Relaxed structures from a DFT study of SiHCl3 adsorbed on amorphous Si3N4 with 4.3 NH2 and 4.3 NH per nm²

They can include metastable forms and reference structures, such as a clean host or a free molecule. Learned potentials proposed many of the starting structures, and made any amorphous part.

A slab (Cl3H29N46Si32), relaxed in r2SCAN+rVV10 with the first 39 atoms held:
110
Lattice="10.7284 0 0 0.5929 10.8538 0 0 0 30" pbc="T T F"
H 2.188 4.547 5
H 5.754 2.33 5.18
H 10.494 4.261 5.169
H 3.997 7.335 5.398
H 6.981 8.052 5.417
H 3.483 2.948 5.589
H 6.258 10.457 5.727
H 5.228 4.859 5.786
Si 1.007 4.577 5.898
H 1.956 8.568 6.009
H 10.335 1.802 6.179
N 3.734 6.919 6.282
Si 5.192 1.868 6.478
N 3.711 2.662 6.536
N 8.811 6.255 6.483
H 2.967 10.382 6.474
N 5.474 0.144 6.553
H 8.732 0.884 6.606
H 11.187 8.916 6.608
N 0.959 6.191 6.706
Si 7.428 7.49 6.714
N 8.138 0.096 6.828
Si 4.791 5.75 6.882
Si 2.231 7.385 6.867
N 10.335 8.554 7.019
N 1.193 3.546 7.276
Si 10.277 6.88 7.401
N 3.258 10.443 7.433
Si 10.619 2.415 7.501
N 6.178 6.616 7.522
Si 6.697 0.455 7.707
N 6.376 2.136 7.84
Si 2.889 3.427 7.774
Si 9.291 9.658 7.783
Si 8.696 4.95 7.914
N 7.897 8.588 7.904
N 9.094 3.269 7.985
N 3.942 4.813 8.137
N 2.371 7.853 8.543
Si 2.264 0.793 8.615
N 0.545 1.141 8.553
Si 3.489 9.262 8.63
Si 7.493 3.031 8.839
N 9.806 5.959 8.792
N 7.275 4.744 8.892
N 3.075 2.263 8.997
N 4.981 8.623 8.997
Si 6.638 8.921 9.041
Si 6.428 6.207 9.22
N 7.102 10.534 9.338
N 9.644 10.539 9.302
Si 3.932 5.094 9.821
N 3.434 10.561 9.806
Si 10.527 0.271 9.884
Si 1.967 7.082 10.105
N 7.026 7.599 10.111
N 5.012 6.285 10.243
N 2.309 5.349 10.297
N 7.782 2.466 10.46
Si 10.026 5.76 10.459
Si 8.427 10.35 10.5
Si 3.666 2.441 10.615
N 4.644 3.785 10.586
Si 4.711 7.947 10.621
N 0.975 9.682 10.584
N 0.389 7.051 10.777
N 10.527 4.131 10.872
N 3.035 7.998 11.144
N 4.743 1.264 11.238
N 10.479 1.364 11.248
Si 9.412 2.764 11.289
Si 1.464 4.231 11.339
N 8.972 8.873 11.331
Si 4.378 10.705 11.269
Si 10.641 8.593 11.411
H 5.109 4.004 11.462
N 8.714 6.036 11.518
Si 6.446 1.777 11.553
N 2.225 2.7 11.576
Si 7.923 7.536 11.557
N 5.253 9.279 11.596
Si 2.142 9.379 11.836
N 7.382 0.389 11.892
Si 1.259 1.396 12.223
H 8.58 5.343 12.249
N 2.937 10.845 12.308
H 5.81 9.123 12.433
H 3.888 5.617 12.647
H 7.862 10.675 12.72
N 6.175 2.856 12.842
N 8.973 3.205 12.904
N 0.845 8.847 12.861
N 1.553 4.971 13.016
H 1.096 5.884 12.976
N 7.105 7.762 13.052
H 6.807 3.573 13.158
H 8.38 2.536 13.383
H 5.353 2.771 13.42
H 6.482 7.049 13.422
H 9.812 3.283 13.471
H 0.997 4.396 13.653
H 0.942 8.231 13.654
N 0.684 1.818 13.794
H 7.703 8.075 13.806
Si 3.343 5.314 13.972
H 10.627 1.244 14.08
H 1.385 1.789 14.522
Cl 3.289 3.391 14.775
Cl 5.31 5.702 14.89
Cl 2.368 6.731 15.146

A slab (Cl3H29N46Si32), relaxed in r2SCAN+rVV10 with the first 39 atoms held:
110
Lattice="10.7284 0 0 0.5929 10.8538 0 0 0 30" pbc="T T F"
H 2.188 4.547 5
H 5.754 2.33 5.18
H 10.494 4.261 5.169
H 3.997 7.335 5.398
H 6.981 8.052 5.417
H 3.483 2.948 5.589
H 6.258 10.457 5.727
H 5.228 4.859 5.786
Si 1.007 4.577 5.898
H 1.956 8.568 6.009
H 10.335 1.802 6.179
N 3.734 6.919 6.282
Si 5.192 1.868 6.478
N 3.711 2.662 6.536
N 8.811 6.255 6.483
H 2.967 10.382 6.474
N 5.474 0.144 6.553
H 8.732 0.884 6.606
H 11.187 8.916 6.608
N 0.959 6.191 6.706
Si 7.428 7.49 6.714
N 8.138 0.096 6.828
Si 4.791 5.75 6.882
Si 2.231 7.385 6.867
N 10.335 8.554 7.019
N 1.193 3.546 7.276
Si 10.277 6.88 7.401
N 3.258 10.443 7.433
Si 10.619 2.415 7.501
N 6.178 6.616 7.522
Si 6.697 0.455 7.707
N 6.376 2.136 7.84
Si 2.889 3.427 7.774
Si 9.291 9.658 7.783
Si 8.696 4.95 7.914
N 7.897 8.588 7.904
N 9.094 3.269 7.985
N 3.942 4.813 8.137
N 2.371 7.853 8.543
Si 2.265 0.794 8.615
N 0.546 1.141 8.553
Si 3.489 9.262 8.63
Si 7.493 3.031 8.839
N 9.806 5.959 8.792
N 7.275 4.744 8.892
N 3.076 2.263 8.997
N 4.981 8.624 8.996
Si 6.638 8.921 9.041
Si 6.428 6.207 9.22
N 7.102 10.534 9.338
N 9.645 10.539 9.302
Si 3.932 5.094 9.821
N 3.434 10.561 9.806
Si 10.527 0.27 9.884
Si 1.968 7.082 10.105
N 7.025 7.599 10.112
N 5.012 6.285 10.243
N 2.31 5.349 10.298
N 7.783 2.465 10.46
Si 10.026 5.761 10.459
Si 8.428 10.35 10.5
Si 3.667 2.441 10.615
N 4.644 3.785 10.586
Si 4.712 7.948 10.62
N 0.976 9.682 10.584
N 0.389 7.052 10.777
N 10.527 4.131 10.871
N 3.036 7.999 11.144
N 4.744 1.265 11.239
N 10.48 1.364 11.248
Si 9.414 2.764 11.288
Si 1.464 4.231 11.339
N 8.973 8.873 11.33
Si 4.379 10.706 11.269
Si 10.642 8.594 11.411
H 5.109 4.004 11.463
N 8.715 6.037 11.518
Si 6.447 1.778 11.553
N 2.226 2.7 11.575
Si 7.923 7.536 11.557
N 5.253 9.279 11.596
Si 2.143 9.379 11.836
N 7.383 0.389 11.892
Si 1.26 1.397 12.223
H 8.581 5.344 12.249
N 2.937 10.846 12.308
H 5.812 9.124 12.432
H 3.882 5.627 12.652
H 7.863 10.674 12.719
N 6.179 2.86 12.839
N 8.975 3.204 12.904
N 0.846 8.848 12.86
N 1.549 4.963 13.019
H 1.08 5.87 12.991
N 7.107 7.765 13.052
H 6.817 3.571 13.156
H 8.388 2.532 13.384
H 5.361 2.773 13.423
H 6.482 7.054 13.424
H 9.815 3.288 13.469
H 1.005 4.374 13.653
H 0.944 8.231 13.653
N 0.688 1.822 13.795
H 7.705 8.079 13.805
Si 3.337 5.318 13.976
H 10.633 1.248 14.085
H 1.394 1.793 14.519
Cl 3.299 3.392 14.773
Cl 5.297 5.723 14.9
Cl 2.346 6.722 15.154

A slab (Cl3H29N46Si32), relaxed in r2SCAN+rVV10 with the first 39 atoms held:
110
Lattice="10.7284 0 0 0.5929 10.8538 0 0 0 30" pbc="T T F"
H 2.188 4.547 5
H 5.754 2.33 5.18
H 10.494 4.261 5.169
H 3.997 7.335 5.398
H 6.981 8.052 5.417
H 3.483 2.948 5.589
H 6.258 10.457 5.727
H 5.228 4.859 5.786
Si 1.007 4.577 5.898
H 1.956 8.568 6.009
H 10.335 1.802 6.179
N 3.734 6.919 6.282
Si 5.192 1.868 6.478
N 3.711 2.662 6.536
N 8.811 6.255 6.483
H 2.967 10.382 6.474
N 5.474 0.144 6.553
H 8.732 0.884 6.606
H 11.187 8.916 6.608
N 0.959 6.191 6.706
Si 7.428 7.49 6.714
N 8.138 0.096 6.828
Si 4.791 5.75 6.882
Si 2.231 7.385 6.867
N 10.335 8.554 7.019
N 1.193 3.546 7.276
Si 10.277 6.88 7.401
N 3.258 10.443 7.433
Si 10.619 2.415 7.501
N 6.178 6.616 7.522
Si 6.697 0.455 7.707
N 6.376 2.136 7.84
Si 2.889 3.427 7.774
Si 9.291 9.658 7.783
Si 8.696 4.95 7.914
N 7.897 8.588 7.904
N 9.094 3.269 7.985
N 3.942 4.813 8.137
N 2.371 7.853 8.543
Si 2.255 0.792 8.62
N 0.532 1.13 8.56
Si 3.49 9.259 8.625
Si 7.495 3.03 8.843
N 9.796 5.967 8.783
N 7.275 4.743 8.891
N 3.072 2.257 8.997
N 4.984 8.63 8.995
Si 6.643 8.92 9.041
Si 6.428 6.203 9.216
N 7.108 10.532 9.349
N 9.649 10.5 9.328
Si 3.929 5.089 9.826
N 3.406 10.546 9.816
Si 10.514 0.287 9.909
Si 1.982 7.042 10.088
N 7.036 7.596 10.106
N 5.014 6.286 10.243
N 2.302 5.331 10.272
Si 10.026 5.733 10.438
N 7.788 2.464 10.461
Si 8.422 10.325 10.526
Si 3.656 2.456 10.621
N 4.653 3.787 10.587
Si 4.717 7.947 10.612
N 0.393 7.037 10.736
N 0.935 9.704 10.674
N 10.521 4.114 10.806
N 3.036 7.988 11.123
N 4.74 1.271 11.234
N 10.491 1.38 11.267
Si 9.431 2.783 11.283
Si 4.378 10.716 11.268
Si 1.446 4.266 11.407
Si 10.632 8.534 11.377
N 8.969 8.845 11.398
Si 6.453 1.774 11.55
H 5.103 3.999 11.475
N 8.729 6.02 11.512
N 2.237 2.719 11.591
Si 7.903 7.497 11.568
N 5.246 9.283 11.59
Si 2.187 9.372 11.795
N 7.367 0.372 11.898
H 8.585 5.325 12.236
Si 1.269 1.43 12.254
N 2.928 10.842 12.314
H 5.765 9.122 12.448
N 6.197 2.886 12.821
H 7.982 10.754 12.79
N 9.031 3.202 12.919
N 0.951 8.608 12.905
N 1.442 4.98 12.979
N 6.969 7.61 13.01
H 6.973 3.411 13.198
H 0.686 5.608 13.216
H 6.299 6.874 13.196
H 1.263 7.694 13.235
H 10.46 10.56 13.254
H 9.858 3.543 13.4
H 8.665 2.439 13.483
H 5.477 2.69 13.499
H 1.557 4.312 13.731
N 0.838 1.881 13.852
H 7.504 7.792 13.85
H 10.693 1.554 14.246
Si 10.824 9.617 14.331
H 1.565 1.69 14.532
Cl 9.739 7.882 14.845
Cl 1.83 9.697 15.462
Cl 9.04 0.078 15.654
